Relaxed crystal structures

BePO2N (Cc), relaxed in r2SCAN:
{"group": "Cc", "cell": {"a": 8.582, "b": 5.171, "c": 4.59, "beta": 87.87}, "sites": [["P", "4a", 0.175, 0.1515, 0.283], ["Be", "4a", 0.832, 0.1555, 0.2887], ["N", "4a", 0.2185, 0.1211, 0.6216], ["O", "4a", 0.7846, 0.1327, 0.6464], ["O", "4a", 0.0084, 0.2269, 0.2333]]}

BePO2N (P21), relaxed in r2SCAN:
{"group": "P2_1", "cell": {"a": 5.154, "b": 4.577, "c": 4.893, "beta": 118.91}, "sites": [["P", "2a", 0.8308, 0.283, 0.8447], ["Be", "2a", 0.518, 0.7928, 0.8397], ["N", "2a", 0.8521, 0.6259, 0.9352], ["O", "2a", 0.592, 0.1457, 0.9203], ["O", "2a", 0.7298, 0.2313, 0.5038]]}

BePO2N (Cm), relaxed in r2SCAN:
{"group": "Cm", "cell": {"a": 9.779, "b": 2.72, "c": 4.368, "beta": 119.37}, "sites": [["P", "2a", 0, 0, 0], ["Be", "2a", 0.3417, 0, 0.3407], ["N", "2a", 0.4612, 0, 0.1512], ["O", "2a", 0.8854, 0, 0.5885], ["O", "2a", 0.1641, 0, 0.0533]]}

Be2PO3N (P21/m), relaxed in r2SCAN:
{"group": "P2_1/m", "cell": {"a": 7.255, "b": 2.718, "c": 7.114, "beta": 118.93}, "sites": [["P", "2e", 0.1866, 0.25, 0.7783], ["Be", "2e", 0.2372, 0.25, 0.3919], ["Be", "2e", 0.5979, 0.25, 0.8122], ["O", "2e", 0.334, 0.25, 0.6768], ["O", "2e", 0.3352, 0.25, 0.0275], ["N", "2e", 0.9532, 0.25, 0.2863], ["O", "2e", 0.7005, 0.25, 0.6693]]}

PON (Cc), relaxed in r2SCAN:
{"group": "Cc", "cell": {"a": 6.545, "b": 6.563, "c": 4.961, "beta": 135.26}, "sites": [["P", "4a", 0, 0.8898, 0], ["N", "4a", 0.941, 0.9289, 0.2498], ["O", "4a", 0.3237, 0.8106, 0.2507]]}

BePO2N (Cc), relaxed in r2SCAN:
{"group": "Cc", "cell": {"a": 4.78, "b": 8.896, "c": 4.672, "beta": 103.42}, "sites": [["P", "4a", 0, 0.917, 0], ["Be", "4a", 0.0243, 0.2459, 0.013], ["N", "4a", 0.0806, 0.9263, 0.357], ["O", "4a", 0.1662, 0.2141, 0.3864], ["O", "4a", 0.1831, 0.6219, 0.3982]]}

SiPO3N (P1), relaxed in r2SCAN:
{"group": "P1", "cell": {"a": 4.65, "b": 4.874, "c": 5.044, "alpha": 57.77, "beta": 62.37, "gamma": 89.84}, "sites": [["P", "1a", 0, 0, 0], ["Si", "1a", 0.763, 0.2347, 0.4728], ["N", "1a", 1.0082, 0.1121, 0.2283], ["O", "1a", 0.7566, 0.6292, 0.2296], ["O", "1a", 0.3573, -0.0046, 0.7496], ["O", "1a", 0.8834, 0.2318, 0.7334]]}

PON (Cc), relaxed in r2SCAN:
{"group": "Ia", "cell": {"a": 8.472, "b": 4.746, "c": 10.497, "beta": 92.53}, "sites": [["P", "4a", 0.25, 0.9615, 0], ["P", "4a", 0.0109, 0.2276, 0.1684], ["P", "4a", 0.4857, 0.243, 0.8324], ["N", "4a", 0.9612, 0.0486, 0.2836], ["N", "4a", 0.1563, 0.1475, 0.0916], ["N", "4a", 0.346, 0.1232, 0.9026], ["O", "4a", 0.5361, 0.0456, 0.7152], ["O", "4a", 0.857, 0.2679, 0.0751], ["O", "4a", 0.6404, 0.2567, 0.9236]]}

PON (P41), relaxed in r2SCAN:
{"group": "P4_1", "cell": {"a": 4.734, "c": 6.545}, "sites": [["P", "4a", 0.8123, 0.3057, 0], ["N", "4a", 0.7093, 0.1288, 0.1855], ["O", "4a", 0.6289, 0.2569, 0.7977]]}
